Relaxed structures: Pna21 CdP2(100) on Fm-3m MnSe(100)

2 cells of CdP2(100) on 2 of MnSe(100), with [011] along [01-1]; the film is strained by +4.4% and −0.1% in the plane and −1.8% along its normal. The learned potential PET-MAD placed the film on the substrate, for up to three pairs of terminations. DFT then relaxed up to 6 Å on each side of the interface, with the rest of the substrate held and the rest of the film rigid, and the same atoms of each slab alone.

The interface (16 Cd, 36 Mn, 32 P and 36 Se atoms), relaxed in r2SCAN+rVV10:
120
Lattice="0 7.63 0 -7.6391 0 0 0 0 56" pbc="T T F"
Se -5.731 1.881 7.143
Se -1.911 1.881 7.143
Se -5.731 5.695 7.144
Se -1.912 5.695 7.144
Mn -3.822 3.79 7.367
Mn -0.002 3.79 7.367
Mn -3.822 7.606 7.367
Mn -0.003 7.606 7.367
Mn -5.729 1.881 9.895
Mn -1.909 1.881 9.895
Mn -5.729 5.696 9.896
Mn -1.909 5.696 9.896
Se -3.82 3.786 10.003
Se 0 3.786 10.003
Se -3.82 7.6 10.004
Se 0 7.6 10.004
Se -5.729 1.88 12.71
Se -1.91 1.88 12.71
Mn -3.82 3.788 12.71
Mn 0 3.788 12.71
Se -5.729 5.695 12.71
Se -1.91 5.695 12.71
Mn -3.82 7.603 12.71
Mn 0 7.603 12.71
Mn -5.729 1.885 15.41
Mn -1.91 1.885 15.41
Se -3.82 3.792 15.41
Se 0 3.792 15.41
Mn -5.729 5.7 15.41
Mn -1.91 5.7 15.41
Se -3.82 7.607 15.41
Se 0 7.607 15.41
Se -5.729 1.889 18.109
Se -1.91 1.889 18.109
Mn -3.82 3.797 18.109
Mn 0 3.797 18.109
Se -5.729 5.704 18.109
Se -1.91 5.704 18.109
Mn -3.82 7.612 18.109
Mn 0 7.612 18.109
Mn -5.729 1.894 20.808
Mn -1.91 1.894 20.808
Se -3.82 3.801 20.808
Se 0 3.801 20.808
Mn -5.729 5.709 20.808
Mn -1.91 5.709 20.808
Se -3.82 7.616 20.808
Se 0 7.616 20.808
Se -5.729 1.898 23.507
Se -1.91 1.898 23.507
Mn -3.82 3.806 23.507
Mn 0 3.806 23.507
Se -5.729 5.713 23.507
Se -1.91 5.713 23.507
Mn -3.82 7.621 23.507
Mn 0 7.621 23.507
Se -3.846 3.796 26.186
Se -0.027 7.611 26.186
Mn -5.729 1.836 26.31
Mn -1.904 1.919 26.269
Se -7.606 3.785 26.253
Mn -5.723 5.734 26.27
Mn -1.91 5.651 26.31
Se -3.786 7.6 26.254
Mn -0.038 0.043 28.739
Mn -3.858 3.858 28.739
Se -5.671 1.83 28.998
Se -1.921 1.937 29.015
Se -1.851 5.645 28.998
Se -5.74 5.752 29.015
Mn -7.528 3.769 29.064
Mn -3.708 7.584 29.065
Cd -2.288 3.47 31.629
Cd -6.107 7.285 31.629
P -7.356 3.579 31.685
P -3.537 7.394 31.685
P -3.332 1.522 32.921
P -6.963 1.758 32.912
P -7.152 5.337 32.921
P -3.143 5.573 32.912
P -5.149 2.074 34.091
P -1.33 5.888 34.091
Cd -1.296 0.851 34.399
Cd -5.116 4.666 34.398
Cd -5.124 0.844 36.321
Cd -1.304 4.659 36.321
P -1.294 2.07 36.637
P -5.113 5.885 36.637
P -7.14 1.511 37.836
P -3.118 1.7 37.761
P -3.321 5.326 37.836
P -6.938 5.516 37.761
P -3.657 3.497 38.958
P -7.477 7.312 38.958
Cd -6.253 3.516 39.276
Cd -2.434 7.331 39.276
Cd -2.435 3.511 41.197
Cd -6.255 7.326 41.197
P -7.479 3.494 41.511
P -3.659 7.309 41.511
P -3.319 1.506 42.634
P -7.139 5.321 42.634
P -6.938 1.7 42.71
P -3.118 5.515 42.71
P -5.111 2.069 43.829
P -1.291 5.884 43.829
Cd -1.302 0.84 44.148
Cd -5.122 4.655 44.148
Cd -5.114 0.829 46.042
Cd -1.294 4.644 46.042
P -1.3 2.073 46.358
P -5.119 5.888 46.358
P -3.137 1.758 47.488
P -6.956 5.573 47.488
P -7.155 1.429 47.556
P -3.336 5.244 47.556
Cd -6.027 3.44 48.558
Cd -2.208 7.255 48.558
P -3.491 3.505 48.855
P -7.311 7.32 48.855

The strained slab of Pna21 CdP2(100) alone (16 Cd and 32 P atoms), relaxed in r2SCAN+rVV10:
48
Lattice="0 7.63 0 -7.6391 0 0 0 0 30.72" pbc="T T F"
P -7.273 3.561 6.7
P -3.452 7.375 6.696
Cd -2.173 3.486 7.005
Cd -5.991 7.302 7.003
P -3.316 1.479 8.019
P -7.134 5.297 8.02
P -6.951 1.804 8.071
P -3.132 5.62 8.07
P -5.113 2.088 9.219
P -1.294 5.902 9.219
Cd -1.29 0.858 9.535
Cd -5.109 4.673 9.535
Cd -5.11 0.872 11.447
Cd -1.291 4.687 11.447
P -1.28 2.098 11.763
P -5.1 5.913 11.763
P -3.105 1.729 12.887
P -6.924 5.544 12.887
P -7.127 1.539 12.962
P -3.308 5.354 12.962
P -3.644 3.526 14.084
P -7.464 7.341 14.084
Cd -6.24 3.544 14.402
Cd -2.42 7.359 14.402
Cd -2.422 3.539 16.323
Cd -6.241 7.354 16.323
P -7.466 3.522 16.637
P -3.646 7.337 16.637
P -3.306 1.534 17.76
P -6.924 1.728 17.836
P -7.125 5.349 17.76
P -3.105 5.543 17.836
P -5.097 2.097 18.955
P -1.278 5.912 18.955
Cd -1.289 0.868 19.274
Cd -5.108 4.683 19.274
Cd -5.1 0.857 21.168
Cd -1.281 4.672 21.168
P -1.287 2.101 21.484
P -5.106 5.916 21.484
P -3.123 1.786 22.614
P -6.943 5.601 22.614
P -7.142 1.457 22.682
P -3.323 5.272 22.682
Cd -6.014 3.468 23.684
Cd -2.194 7.283 23.684
P -3.478 3.533 23.981
P -7.297 7.348 23.981
